Relaxed structures from a DFT study of an adlayer of CH3 on Si-terminated MnP-type RhSi(011) (axes b < a < c)

They can include metastable forms and reference structures, such as a clean host or a free molecule. Learned potentials proposed many of the starting structures, and made any amorphous part.

A slab (C10H30Rh48Si48), relaxed in rev-vdW-DF2 with the first 48 atoms held:
136
Lattice="13.2151 0 0 -5.5688 11.9845 0 0 0 22.5" pbc="T T F"
Si 12.645 1.027 6
Si 5.431 1.414 6
Si 7.949 4.023 6
Si 0.735 4.41 6
Si 3.253 7.019 6
Si 9.255 7.406 6
Si -1.443 10.016 6
Si 4.559 10.403 6
Rh 10.353 0.718 6.726
Rh 1.421 2.201 6.726
Rh 5.657 3.714 6.726
Rh 9.94 5.197 6.726
Rh 0.961 6.71 6.726
Rh 5.244 8.194 6.726
Rh -3.735 9.707 6.726
Rh 0.548 11.19 6.726
Rh 3.475 0.243 6.992
Rh 7.711 1.756 6.992
Rh -1.221 3.239 6.992
Rh 3.015 4.752 6.992
Rh 7.298 6.235 6.992
Rh -1.681 7.748 6.992
Rh 2.602 9.231 6.992
Rh 6.838 10.744 6.992
Si 3.701 2.543 7.718
Si 9.702 2.93 7.718
Si -0.995 5.539 7.718
Si 5.006 5.926 7.718
Si 7.524 8.535 7.718
Si 0.31 8.922 7.718
Si 2.828 11.531 7.718
Si -4.386 11.918 7.718
Si 0.161 2.173 8.795
Si 6.162 2.559 8.795
Si 8.68 5.169 8.795
Si 1.466 5.556 8.795
Si 3.984 8.165 8.795
Si -3.23 8.552 8.795
Si -0.712 11.161 8.795
Si 5.289 11.548 8.795
Rh 6.848 0.35 9.521
Rh 11.084 1.863 9.521
Rh 2.152 3.346 9.521
Rh 6.388 4.859 9.521
Rh -2.544 6.343 9.521
Rh 1.692 7.856 9.521
Rh 5.975 9.339 9.521
Rh -3.004 10.852 9.521
Rh 4.238 1.393 9.708
Rh 8.429 2.935 9.696
Rh -0.468 4.38 9.743
Rh 3.739 5.937 9.717
Rh 8.061 7.386 9.708
Rh -0.963 8.927 9.696
Rh 3.355 10.372 9.743
Rh 7.563 11.929 9.717
Si 9.111 0.727 10.45
Si 1.943 1.077 10.482
Si 4.405 3.73 10.469
Si 10.469 4.071 10.48
Si -0.281 6.719 10.45
Si 5.767 7.07 10.482
Si 8.229 9.722 10.469
Si 1.077 10.063 10.48
Si 5.657 0.414 11.701
Si 11.64 0.813 11.722
Si 1.002 3.412 11.698
Si 6.946 3.827 11.721
Si 9.48 6.406 11.701
Si 2.248 6.805 11.722
Si 4.826 9.404 11.697
Si -2.446 9.819 11.721
Rh 7.704 1.594 12.15
Rh 3.326 0.178 12.186
Rh 3.028 4.59 12.214
Rh 7.149 6.17 12.185
Rh -1.688 7.586 12.15
Rh 6.851 10.583 12.214
Rh -1.314 3.115 12.348
Rh 2.51 9.108 12.348
Rh 0.712 1.136 12.441
Rh 5.002 2.605 12.389
Rh 9.22 4.112 12.401
Rh 0.284 5.603 12.393
Rh 4.535 7.128 12.441
Rh 8.825 8.598 12.389
Rh -0.172 10.104 12.401
Rh 4.107 11.595 12.393
Si 9.853 1.916 13.3
Si 2.757 2.31 13.297
Si 5.227 4.927 13.297
Si -2.028 5.355 13.26
Si 0.462 7.909 13.301
Si 6.581 8.302 13.297
Si -4.165 10.92 13.297
Si 1.795 11.347 13.26
C -0.595 2.871 14.375
C 3.228 8.865 14.375
H 0.279 3.511 14.541
H 4.103 9.506 14.541
H -0.313 1.822 14.595
H 3.512 7.817 14.596
H -1.385 3.153 15.075
C -2.405 5.579 15.117
H 2.439 9.148 15.075
C 1.417 11.571 15.116
C 9.836 1.742 15.194
C 2.719 2.421 15.198
C 5.526 4.778 15.172
C 0.448 7.732 15.193
C 6.542 8.412 15.197
C -3.868 10.771 15.172
H 6.636 0.62 15.27
H -2.751 6.613 15.271
H 10.006 4.9 15.437
H 0.615 10.889 15.438
H 10.623 1.055 15.541
H 8.862 1.33 15.482
H 2.579 3.462 15.526
H 5.655 3.725 15.465
H 6.429 5.337 15.458
H 1.238 7.048 15.539
H -0.524 7.315 15.483
H 6.396 9.452 15.526
H -3.729 9.72 15.465
H -2.971 11.339 15.461
H 1.927 1.796 15.633
H 3.691 2.068 15.581
H 5.754 7.782 15.633
H 7.516 8.065 15.58
H 9.962 2.706 15.709
H 4.666 5.189 15.725
H -1.522 5.404 15.749
H 0.569 8.696 15.709
H -4.733 11.174 15.724
H 2.3 11.401 15.749

A slab (C10H30Rh48Si48), relaxed in rev-vdW-DF2 with the first 48 atoms held:
136
Lattice="13.2151 0 0 -5.5688 11.9845 0 0 0 22.5" pbc="T T F"
Si 12.645 1.027 6
Si 5.431 1.414 6
Si 7.949 4.023 6
Si 0.735 4.41 6
Si 3.253 7.019 6
Si 9.255 7.406 6
Si -1.443 10.016 6
Si 4.559 10.403 6
Rh 10.353 0.718 6.726
Rh 1.421 2.201 6.726
Rh 5.657 3.714 6.726
Rh 9.94 5.197 6.726
Rh 0.961 6.71 6.726
Rh 5.244 8.194 6.726
Rh -3.735 9.707 6.726
Rh 0.548 11.19 6.726
Rh 3.475 0.243 6.992
Rh 7.711 1.756 6.992
Rh -1.221 3.239 6.992
Rh 3.015 4.752 6.992
Rh 7.298 6.235 6.992
Rh -1.681 7.748 6.992
Rh 2.602 9.231 6.992
Rh 6.838 10.744 6.992
Si 3.701 2.543 7.718
Si 9.702 2.93 7.718
Si -0.995 5.539 7.718
Si 5.006 5.926 7.718
Si 7.524 8.535 7.718
Si 0.31 8.922 7.718
Si 2.828 11.531 7.718
Si -4.386 11.918 7.718
Si 0.161 2.173 8.795
Si 6.162 2.559 8.795
Si 8.68 5.169 8.795
Si 1.466 5.556 8.795
Si 3.984 8.165 8.795
Si -3.23 8.552 8.795
Si -0.712 11.161 8.795
Si 5.289 11.548 8.795
Rh 6.848 0.35 9.521
Rh 11.084 1.863 9.521
Rh 2.152 3.346 9.521
Rh 6.388 4.859 9.521
Rh -2.544 6.343 9.521
Rh 1.692 7.856 9.521
Rh 5.975 9.339 9.521
Rh -3.004 10.852 9.521
Rh 4.228 1.385 9.746
Rh -0.45 4.389 9.703
Rh 3.737 5.935 9.701
Rh 8.062 7.378 9.714
Rh -0.957 8.934 9.719
Rh 3.366 10.382 9.707
Rh 7.558 11.925 9.703
Rh 8.46 2.977 9.772
Si 9.096 0.738 10.476
Si 1.947 1.076 10.487
Si 4.409 3.723 10.457
Si 10.493 4.094 10.467
Si -0.291 6.728 10.46
Si 5.78 7.065 10.474
Si 8.24 9.711 10.459
Si 1.071 10.068 10.479
Si 5.687 0.413 11.701
Si 11.638 0.82 11.72
Si 0.949 3.403 11.7
Si 6.918 3.8 11.733
Si 9.487 6.379 11.741
Si 2.234 6.822 11.714
Si 4.789 9.396 11.718
Si -2.459 9.793 11.726
Rh 7.707 1.569 12.23
Rh -1.392 3.178 12.172
Rh 2.998 4.589 12.154
Rh 7.124 6.157 12.211
Rh -1.688 7.564 12.203
Rh 2.445 9.169 12.181
Rh 6.833 10.57 12.16
Rh 3.372 0.121 12.356
Rh 0.694 1.116 12.412
Rh 4.963 2.606 12.403
Rh 0.296 5.599 12.375
Rh 4.497 7.117 12.389
Rh 8.802 8.58 12.401
Rh -0.176 10.115 12.431
Rh 4.123 11.582 12.384
Rh 9.137 4.083 12.51
Si 9.934 1.911 13.312
Si 2.652 2.363 13.269
Si 5.139 4.933 13.287
Si -1.953 5.291 13.301
Si 0.522 7.921 13.286
Si 6.511 8.307 13.276
Si -4.234 10.894 13.305
Si 1.872 11.291 13.296
C -1.481 11.898 14.386
H 4.968 0.549 14.541
C 8.491 4.467 14.535
H -1.202 10.851 14.615
H 7.583 3.877 14.695
H 8.282 5.531 14.723
H 3.301 0.211 15.085
C 2.348 2.648 15.126
C 0.908 7.801 15.149
C 6.186 8.455 15.148
C 10.316 1.639 15.156
H 1.885 3.642 15.234
H 9.277 4.122 15.211
C 5.21 4.882 15.19
C -1.873 5.513 15.186
C -4.232 10.702 15.196
C 1.825 11.408 15.196
H 10.773 0.645 15.283
H -0.882 5.912 15.436
H 1.193 6.774 15.425
H 5.337 7.818 15.436
H 1.745 8.47 15.396
H 5.942 9.497 15.407
H 7.223 0.463 15.514
H 11.027 2.391 15.53
H -2.631 6.233 15.533
H -3.389 10.079 15.535
H 8.049 10.211 15.492
H 1.663 1.901 15.554
H 5.358 3.857 15.56
H 4.237 5.242 15.564
H 6.004 5.522 15.596
H 1.048 10.767 15.635
H 2.806 11.088 15.585
H 3.287 2.641 15.7
H -2.009 4.567 15.729
H 0.031 8.096 15.749
H 7.069 8.142 15.729
H -4.178 11.673 15.711
H 9.399 1.68 15.763

A slab (C10H30Rh48Si48), relaxed in rev-vdW-DF2 with the first 48 atoms held:
136
Lattice="13.2151 0 0 -5.5688 11.9845 0 0 0 22.5" pbc="T T F"
Si 12.645 1.027 6
Si 5.431 1.414 6
Si 7.949 4.023 6
Si 0.735 4.41 6
Si 3.253 7.019 6
Si 9.255 7.406 6
Si -1.443 10.016 6
Si 4.559 10.403 6
Rh 10.353 0.718 6.726
Rh 1.421 2.201 6.726
Rh 5.657 3.714 6.726
Rh 9.94 5.197 6.726
Rh 0.961 6.71 6.726
Rh 5.244 8.194 6.726
Rh -3.735 9.707 6.726
Rh 0.548 11.19 6.726
Rh 3.475 0.243 6.992
Rh 7.711 1.756 6.992
Rh -1.221 3.239 6.992
Rh 3.015 4.752 6.992
Rh 7.298 6.235 6.992
Rh -1.681 7.748 6.992
Rh 2.602 9.231 6.992
Rh 6.838 10.744 6.992
Si 3.701 2.543 7.718
Si 9.702 2.93 7.718
Si -0.995 5.539 7.718
Si 5.006 5.926 7.718
Si 7.524 8.535 7.718
Si 0.31 8.922 7.718
Si 2.828 11.531 7.718
Si -4.386 11.918 7.718
Si 0.161 2.173 8.795
Si 6.162 2.559 8.795
Si 8.68 5.169 8.795
Si 1.466 5.556 8.795
Si 3.984 8.165 8.795
Si -3.23 8.552 8.795
Si -0.712 11.161 8.795
Si 5.289 11.548 8.795
Rh 6.848 0.35 9.521
Rh 11.084 1.863 9.521
Rh 2.152 3.346 9.521
Rh 6.388 4.859 9.521
Rh -2.544 6.343 9.521
Rh 1.692 7.856 9.521
Rh 5.975 9.339 9.521
Rh -3.004 10.852 9.521
Rh 4.243 1.392 9.698
Rh 8.432 2.935 9.709
Rh -0.454 4.389 9.713
Rh 8.068 7.385 9.7
Rh -0.956 8.931 9.707
Rh 3.366 10.381 9.723
Rh 7.556 11.91 9.749
Rh 3.761 5.969 9.767
Si 9.112 0.72 10.481
Si 1.953 1.079 10.457
Si 4.405 3.728 10.47
Si 10.477 4.071 10.471
Si -0.284 6.716 10.463
Si 5.789 7.092 10.453
Si 8.234 9.716 10.473
Si 1.085 10.06 10.481
Si 5.672 0.41 11.722
Si 11.62 0.834 11.706
Si 0.957 3.413 11.741
Si 6.923 3.802 11.719
Si 9.474 6.409 11.719
Si 2.219 6.798 11.733
Si 4.776 9.373 11.708
Si -2.44 9.818 11.701
Rh 7.122 6.159 12.136
Rh 3.324 0.189 12.171
Rh 7.715 1.585 12.186
Rh -1.386 3.176 12.21
Rh 2.999 4.559 12.204
Rh -1.699 7.584 12.159
Rh 2.429 9.154 12.223
Rh 0.687 1.115 12.388
Rh 4.977 2.587 12.39
Rh 9.192 4.133 12.388
Rh 0.267 5.605 12.414
Rh 8.813 8.613 12.389
Rh -0.186 10.12 12.405
Rh 6.753 10.577 12.37
Rh 4.111 11.59 12.431
Rh 4.446 7.085 12.513
Si 9.883 1.966 13.292
Si 2.698 2.31 13.29
Si 5.216 4.893 13.309
Si -2.015 5.308 13.29
Si 0.441 7.926 13.298
Si 6.581 8.213 13.308
Si -4.12 10.918 13.265
Si 1.823 11.312 13.293
C 6.246 11.094 14.408
C 3.794 7.551 14.523
H 11.984 0.18 14.568
H 5.191 10.86 14.645
H 2.893 6.957 14.702
H 3.574 8.617 14.689
H 6.88 10.526 15.094
C -3.719 10.864 15.126
C 9.985 1.948 15.194
C 2.464 2.497 15.169
C 5.58 4.557 15.151
C -2.265 5.541 15.16
H 4.585 7.234 15.206
C 0.496 7.905 15.203
C 6.837 8.067 15.191
H -2.623 10.929 15.224
C 1.598 11.495 15.175
H 1.411 2.323 15.44
H 5.359 3.505 15.386
H 6.647 4.735 15.358
H -2.574 6.578 15.363
H 7.866 8.388 15.415
H 7.162 0.576 15.452
H 10.964 2.314 15.538
H 2.747 3.509 15.494
H 6.754 7.007 15.466
H 0.654 11.038 15.507
H 9.808 0.946 15.609
H 9.206 2.624 15.583
H 10.182 4.859 15.55
H 0.662 6.89 15.594
H -0.488 8.252 15.561
H 1.271 8.573 15.602
H -4.059 9.947 15.625
H -4.159 11.731 15.641
H 3.087 1.764 15.706
H -1.321 5.349 15.694
H 2.428 11.001 15.707
H 4.976 5.192 15.816
H 6.145 8.651 15.812

A slab (C12H36Rh48Si48), relaxed in rev-vdW-DF2 with the first 48 atoms held:
144
Lattice="13.2151 0 0 -5.5688 11.9845 0 0 0 22.5" pbc="T T F"
Si 12.645 1.027 6
Si 5.431 1.414 6
Si 7.949 4.023 6
Si 0.735 4.41 6
Si 3.253 7.019 6
Si 9.255 7.406 6
Si -1.443 10.016 6
Si 4.559 10.403 6
Rh 10.353 0.718 6.726
Rh 1.421 2.201 6.726
Rh 5.657 3.714 6.726
Rh 9.94 5.197 6.726
Rh 0.961 6.71 6.726
Rh 5.244 8.194 6.726
Rh -3.735 9.707 6.726
Rh 0.548 11.19 6.726
Rh 3.475 0.243 6.992
Rh 7.711 1.756 6.992
Rh -1.221 3.239 6.992
Rh 3.015 4.752 6.992
Rh 7.298 6.235 6.992
Rh -1.681 7.748 6.992
Rh 2.602 9.231 6.992
Rh 6.838 10.744 6.992
Si 3.701 2.543 7.718
Si 9.702 2.93 7.718
Si -0.995 5.539 7.718
Si 5.006 5.926 7.718
Si 7.524 8.535 7.718
Si 0.31 8.922 7.718
Si 2.828 11.531 7.718
Si -4.386 11.918 7.718
Si 0.161 2.173 8.795
Si 6.162 2.559 8.795
Si 8.68 5.169 8.795
Si 1.466 5.556 8.795
Si 3.984 8.165 8.795
Si -3.23 8.552 8.795
Si -0.712 11.161 8.795
Si 5.289 11.548 8.795
Rh 6.848 0.35 9.521
Rh 11.084 1.863 9.521
Rh 2.152 3.346 9.521
Rh 6.388 4.859 9.521
Rh -2.544 6.343 9.521
Rh 1.692 7.856 9.521
Rh 5.975 9.339 9.521
Rh -3.004 10.852 9.521
Rh 4.226 1.383 9.748
Rh -0.453 4.39 9.699
Rh 3.743 5.936 9.705
Rh -0.961 8.922 9.723
Rh 3.351 10.373 9.741
Rh 7.555 11.922 9.7
Rh 8.458 2.975 9.769
Rh 8.076 7.413 9.771
Si 10.487 4.09 10.45
Si 9.097 0.736 10.463
Si 1.95 1.075 10.468
Si 4.409 3.722 10.453
Si -0.29 6.721 10.463
Si 5.777 7.058 10.504
Si 8.249 9.733 10.453
Si 1.067 10.064 10.491
Si 5.667 0.412 11.688
Si 11.635 0.778 11.704
Si 0.948 3.406 11.686
Si 6.913 3.785 11.723
Si 9.461 6.338 11.715
Si 2.24 6.798 11.693
Si 4.803 9.368 11.685
Si -2.462 9.78 11.689
Rh -1.391 3.134 12.121
Rh 6.843 10.535 12.15
Rh 7.704 1.562 12.206
Rh 2.997 4.58 12.151
Rh 7.108 6.12 12.241
Rh -1.71 7.534 12.196
Rh 2.487 9.095 12.335
Rh 3.348 0.092 12.364
Rh 0.69 1.119 12.377
Rh 4.95 2.588 12.395
Rh 0.297 5.593 12.379
Rh 4.505 7.108 12.432
Rh -0.176 10.107 12.427
Rh 4.113 11.556 12.366
Rh 9.144 4.062 12.512
Rh 8.838 8.503 12.482
Si 9.933 1.876 13.294
Si 2.639 2.36 13.26
Si 5.135 4.901 13.297
Si -1.928 5.177 13.286
Si 0.465 7.898 13.285
Si 6.553 8.289 13.322
Si -4.276 10.921 13.301
Si 1.832 11.336 13.272
C -3.543 8.105 14.446
C 3.186 8.806 14.357
C -1.554 11.872 14.408
C 8.456 4.469 14.523
H 4.072 9.425 14.528
H 4.907 0.504 14.561
H 3.442 7.748 14.566
H -2.472 8.329 14.567
H 7.65 3.753 14.718
H 8.067 5.49 14.656
H 9.495 7.05 14.675
H -1.309 10.823 14.656
H 3.229 0.224 15.09
C 10.322 1.569 15.135
C 2.365 2.691 15.116
H 9.11 8.731 15.142
H 2.407 9.101 15.061
H 2.01 3.73 15.208
H 9.28 4.303 15.221
C 5.211 4.795 15.2
C -1.661 5.135 15.174
C 0.378 7.839 15.189
C 6.324 8.332 15.218
C -4.498 11.067 15.188
C 1.746 11.586 15.162
H 10.45 0.489 15.308
H -0.579 5.237 15.345
H 0.888 0.143 15.418
H 7.06 0.654 15.361
H 11.259 2.069 15.423
H 5.389 3.764 15.539
H -0.618 7.483 15.477
H 5.494 7.681 15.522
H 7.816 10.51 15.474
H 1.613 2.028 15.565
H 11.243 4.161 15.574
H 4.23 5.116 15.587
H 5.988 5.444 15.625
H 1.127 7.158 15.621
H 0.521 8.837 15.629
H 6.11 9.347 15.585
H 2.735 11.391 15.604
H 3.303 2.599 15.683
H -2.18 5.927 15.732
H 7.239 7.97 15.71
H 1.004 10.946 15.662
H 9.507 1.93 15.781
H -3.656 10.719 15.8

A slab (C12H36Rh48Si48), relaxed in rev-vdW-DF2 with the first 48 atoms held:
144
Lattice="13.2151 0 0 -5.5688 11.9845 0 0 0 22.5" pbc="T T F"
Si 12.645 1.027 6
Si 5.431 1.414 6
Si 7.949 4.023 6
Si 0.735 4.41 6
Si 3.253 7.019 6
Si 9.255 7.406 6
Si -1.443 10.016 6
Si 4.559 10.403 6
Rh 10.353 0.718 6.726
Rh 1.421 2.201 6.726
Rh 5.657 3.714 6.726
Rh 9.94 5.197 6.726
Rh 0.961 6.71 6.726
Rh 5.244 8.194 6.726
Rh -3.735 9.707 6.726
Rh 0.548 11.19 6.726
Rh 3.475 0.243 6.992
Rh 7.711 1.756 6.992
Rh -1.221 3.239 6.992
Rh 3.015 4.752 6.992
Rh 7.298 6.235 6.992
Rh -1.681 7.748 6.992
Rh 2.602 9.231 6.992
Rh 6.838 10.744 6.992
Si 3.701 2.543 7.718
Si 9.702 2.93 7.718
Si -0.995 5.539 7.718
Si 5.006 5.926 7.718
Si 7.524 8.535 7.718
Si 0.31 8.922 7.718
Si 2.828 11.531 7.718
Si -4.386 11.918 7.718
Si 0.161 2.173 8.795
Si 6.162 2.559 8.795
Si 8.68 5.169 8.795
Si 1.466 5.556 8.795
Si 3.984 8.165 8.795
Si -3.23 8.552 8.795
Si -0.712 11.161 8.795
Si 5.289 11.548 8.795
Rh 6.848 0.35 9.521
Rh 11.084 1.863 9.521
Rh 2.152 3.346 9.521
Rh 6.388 4.859 9.521
Rh -2.544 6.343 9.521
Rh 1.692 7.856 9.521
Rh 5.975 9.339 9.521
Rh -3.004 10.852 9.521
Rh 4.22 1.382 9.741
Rh 8.432 2.934 9.701
Rh -0.476 4.378 9.741
Rh 3.736 5.93 9.701
Rh 8.043 7.375 9.741
Rh -0.96 8.926 9.702
Rh 3.347 10.371 9.741
Rh 7.559 11.922 9.701
Si 9.104 0.729 10.448
Si 4.408 3.725 10.448
Si -0.288 6.721 10.448
Si 8.231 9.717 10.448
Si 1.936 1.075 10.49
Si 10.455 4.071 10.49
Si 5.76 7.067 10.49
Si 1.063 10.063 10.49
Si 5.677 0.407 11.67
Si 11.64 0.802 11.699
Si 0.981 3.403 11.67
Si 6.944 3.799 11.7
Si 9.5 6.399 11.67
Si 2.247 6.795 11.7
Si 4.804 9.396 11.67
Si -2.449 9.792 11.7
Rh 7.702 1.587 12.165
Rh 3.006 4.583 12.165
Rh -1.69 7.579 12.165
Rh 6.83 10.575 12.165
Rh 3.376 0.098 12.322
Rh -1.321 3.092 12.322
Rh 7.199 6.089 12.322
Rh 2.503 9.086 12.322
Rh 0.713 1.121 12.434
Rh 4.988 2.598 12.376
Rh 9.232 4.118 12.433
Rh 0.292 5.594 12.376
Rh 4.536 7.114 12.433
Rh 8.812 8.59 12.376
Rh -0.16 10.11 12.434
Rh 4.115 11.586 12.376
Si 9.852 1.907 13.296
Si 2.719 2.345 13.264
Si 5.157 4.904 13.297
Si -1.976 5.339 13.265
Si 0.46 7.899 13.297
Si 6.542 8.336 13.265
Si -4.235 10.895 13.298
Si 1.847 11.332 13.265
C -0.597 2.781 14.333
C 7.924 5.782 14.333
C 3.226 8.777 14.333
C -1.468 11.775 14.332
H 4.957 0.447 14.512
H -0.293 1.73 14.527
H 0.259 3.436 14.514
H 8.231 4.733 14.528
H 8.779 6.44 14.513
H 3.531 7.727 14.528
H 4.083 9.433 14.513
H -1.163 10.726 14.528
H 3.313 0.032 15.046
H -1.385 3.021 15.046
H 7.135 6.021 15.046
H 2.438 9.018 15.046
C 9.835 1.745 15.193
C 2.574 2.485 15.162
C 5.144 4.742 15.193
C -2.12 5.478 15.163
C 0.447 7.735 15.193
C 6.397 8.477 15.163
C -4.245 10.731 15.194
C 1.702 11.472 15.163
H 6.943 0.501 15.435
H 2.247 3.5 15.434
H -2.446 6.492 15.436
H 6.072 9.492 15.434
H 10.562 0.997 15.547
H 8.831 1.419 15.485
H 5.881 4.005 15.548
H 4.145 4.403 15.489
H 1.181 6.993 15.546
H -0.553 7.399 15.489
H -3.507 9.993 15.546
H 7.973 10.391 15.492
H 1.845 1.772 15.572
H 3.551 2.299 15.633
H 10.367 4.765 15.573
H -1.143 5.291 15.632
H 5.668 7.766 15.573
H 7.374 8.29 15.633
H 0.976 10.757 15.574
H 2.68 11.288 15.632
H 10.038 2.697 15.703
H 5.335 5.698 15.7
H 0.643 8.688 15.703
H -4.053 11.685 15.703

A slab (C12H36Rh48Si48), relaxed in rev-vdW-DF2 with the first 48 atoms held:
144
Lattice="13.2151 0 0 -5.5688 11.9845 0 0 0 22.5" pbc="T T F"
Si 12.645 1.027 6
Si 5.431 1.414 6
Si 7.949 4.023 6
Si 0.735 4.41 6
Si 3.253 7.019 6
Si 9.255 7.406 6
Si -1.443 10.016 6
Si 4.559 10.403 6
Rh 10.353 0.718 6.726
Rh 1.421 2.201 6.726
Rh 5.657 3.714 6.726
Rh 9.94 5.197 6.726
Rh 0.961 6.71 6.726
Rh 5.244 8.194 6.726
Rh -3.735 9.707 6.726
Rh 0.548 11.19 6.726
Rh 3.475 0.243 6.992
Rh 7.711 1.756 6.992
Rh -1.221 3.239 6.992
Rh 3.015 4.752 6.992
Rh 7.298 6.235 6.992
Rh -1.681 7.748 6.992
Rh 2.602 9.231 6.992
Rh 6.838 10.744 6.992
Si 3.701 2.543 7.718
Si 9.702 2.93 7.718
Si -0.995 5.539 7.718
Si 5.006 5.926 7.718
Si 7.524 8.535 7.718
Si 0.31 8.922 7.718
Si 2.828 11.531 7.718
Si -4.386 11.918 7.718
Si 0.161 2.173 8.795
Si 6.162 2.559 8.795
Si 8.68 5.169 8.795
Si 1.466 5.556 8.795
Si 3.984 8.165 8.795
Si -3.23 8.552 8.795
Si -0.712 11.161 8.795
Si 5.289 11.548 8.795
Rh 6.848 0.35 9.521
Rh 11.084 1.863 9.521
Rh 2.152 3.346 9.521
Rh 6.388 4.859 9.521
Rh -2.544 6.343 9.521
Rh 1.692 7.856 9.521
Rh 5.975 9.339 9.521
Rh -3.004 10.852 9.521
Rh 4.226 1.383 9.746
Rh -0.455 4.385 9.69
Rh 3.741 5.936 9.703
Rh 8.056 7.384 9.73
Rh 3.349 10.371 9.738
Rh 7.558 11.915 9.704
Rh 8.458 2.974 9.769
Rh -0.96 8.913 9.755
Si 10.484 4.093 10.444
Si 9.096 0.736 10.46
Si 1.949 1.074 10.471
Si 4.409 3.724 10.452
Si -0.285 6.717 10.458
Si 5.767 7.06 10.495
Si 8.245 9.7 10.479
Si 1.07 10.064 10.489
Si 5.672 0.42 11.687
Si 11.634 0.785 11.703
Si 0.948 3.415 11.684
Si 6.914 3.795 11.728
Si 9.44 6.348 11.669
Si 2.239 6.808 11.691
Si 4.805 9.378 11.676
Si -2.452 9.814 11.664
Rh -1.388 3.134 12.104
Rh 7.702 1.571 12.206
Rh 2.992 4.59 12.151
Rh 7.116 6.142 12.222
Rh 6.832 10.554 12.173
Rh -1.814 7.554 12.311
Rh 2.497 9.1 12.335
Rh 3.365 0.114 12.367
Rh 0.688 1.125 12.382
Rh 4.952 2.602 12.396
Rh 0.278 5.608 12.371
Rh 4.509 7.118 12.439
Rh -0.171 10.104 12.427
Rh 4.11 11.562 12.363
Rh 9.151 4.079 12.516
Rh 8.829 8.589 12.459
Si 9.927 1.879 13.291
Si 2.639 2.37 13.259
Si 5.142 4.912 13.293
Si -1.925 5.163 13.286
Si 0.475 7.894 13.291
Si 6.553 8.301 13.296
Si -4.259 10.954 13.302
Si 1.835 11.338 13.274
C -2.7 7.994 14.252
H 9.397 8.138 14.345
C 3.243 8.821 14.345
C -1.517 11.904 14.403
C 8.567 4.563 14.544
H 4.117 9.46 14.508
H 4.906 0.589 14.564
H 3.529 7.769 14.556
H -1.191 10.872 14.628
H 7.684 3.948 14.742
H 8.319 5.624 14.699
H -2.235 8.899 14.655
H -2.519 7.156 14.928
H 3.254 0.182 15.101
C 10.334 1.531 15.123
C 2.342 2.682 15.115
C -1.538 4.936 15.148
H 2.463 9.095 15.057
H 1.981 3.717 15.217
H 9.374 4.274 15.221
C 5.241 4.791 15.195
C 0.491 7.752 15.192
C 6.423 8.337 15.203
C -4.39 10.917 15.202
C 1.741 11.574 15.166
H 10.21 0.459 15.331
H 11.382 1.791 15.335
H -0.462 5.13 15.278
H 7.078 0.644 15.377
H -1.71 3.878 15.386
H 1.582 2.01 15.539
H 5.405 3.753 15.523
H 1.326 7.126 15.54
H -0.445 7.295 15.529
H 7.841 10.507 15.457
H 4.272 5.126 15.6
H 6.037 5.42 15.614
H 5.683 7.608 15.559
H 7.401 8.085 15.644
H 6.127 9.33 15.571
H 0.981 10.943 15.648
H 2.719 11.349 15.617
H -4.336 11.937 15.61
H 3.271 2.584 15.697
H 0.576 8.739 15.673
H -3.619 10.306 15.692
H 9.677 2.093 15.805
H -2.093 5.544 15.877
